Relaxed crystal structures

W3MoSe8 (P-6m2), relaxed in r2SCAN+D4:
{"group": "P-6m2", "cell": {"a": 3.304, "c": 26.424}, "sites": [["W", "1a", 0, 0, 0], ["W", "2h", "1/3", "2/3", 0.2502], ["Mo", "1b", 0, 0, 0.5], ["Se", "2g", 0, 0, 0.1873], ["Se", "2g", 0, 0, 0.3132], ["Se", "2h", "1/3", "2/3", 0.0629], ["Se", "2h", "1/3", "2/3", 0.4373]]}

La4Se7S (P1), relaxed in r2SCAN+D4:
{"group": "P1", "cell": {"a": 4.244, "b": 8.495, "c": 8.537, "alpha": 89.81, "beta": 89.98, "gamma": 89.96}, "sites": [["La", "1a", 0, 0, 0], ["La", "1a", 0.0518, 0.5001, 0.9899], ["La", "1a", 0.4925, 0.2508, 0.5528], ["La", "1a", 0.565, 0.7398, 0.5529], ["Se", "1a", 0.0191, 0.9987, 0.6405], ["Se", "1a", 0.1067, 0.7545, 0.2769], ["Se", "1a", 0.4583, 0.9883, 0.2741], ["Se", "1a", 0.5195, 0.2483, 0.9088], ["Se", "1a", 0.5362, 0.7471, 0.9086], ["Se", "1a", 0.6011, 0.4897, 0.2709], ["Se", "1a", 0.9527, 0.2586, 0.2774], ["S", "1a", 0.0395, 0.4992, 0.6396]]}

La4Se7S (P1), relaxed in optB88-vdW:
{"group": "P1", "cell": {"a": 4.247, "b": 8.502, "c": 8.584, "alpha": 89.86, "beta": 90, "gamma": 89.96}, "sites": [["La", "1a", 0, 0, 0], ["La", "1a", 0.0419, 0.4999, 0.9903], ["La", "1a", 0.4926, 0.2524, 0.553], ["La", "1a", 0.5534, 0.7407, 0.5537], ["Se", "1a", 0.0158, 0.9988, 0.6403], ["Se", "1a", 0.0919, 0.7529, 0.2766], ["Se", "1a", 0.4633, 0.9909, 0.275], ["Se", "1a", 0.5158, 0.2487, 0.9091], ["Se", "1a", 0.5289, 0.748, 0.9092], ["Se", "1a", 0.5844, 0.4929, 0.2712], ["Se", "1a", 0.9563, 0.2562, 0.2768], ["S", "1a", 0.031, 0.4991, 0.6395]]}

HfTeSe4 (Cmc21), relaxed in r2SCAN+D4:
{"group": "Cmc2_1", "cell": {"a": 3.739, "b": 13.822, "c": 13.063}, "sites": [["Hf", "4a", 0, 0.314, 0.25], ["Te", "4a", 0, 0.2099, 0.4431], ["Se", "4a", 0, 0.2106, 0.0655], ["Se", "4a", 0, 0.6691, 0.2686], ["Se", "4a", 0, 0.9295, 0.1599], ["Se", "4a", 0, 0.9279, 0.3416]]}

HgZn2Se3 (Cc), relaxed in r2SCAN+D4:
{"group": "Cc", "cell": {"a": 7.101, "b": 12.353, "c": 7.084, "beta": 109.1}, "sites": [["Hg", "4a", 0, 0.0873, 0], ["Zn", "4a", 0.0025, 0.417, 0.003], ["Zn", "4a", 0.0035, 0.2545, 0.5049], ["Se", "4a", 0.1054, 0.4184, 0.3691], ["Se", "4a", 0.1378, 0.2628, 0.8719], ["Se", "4a", 0.1405, 0.0946, 0.3958]]}
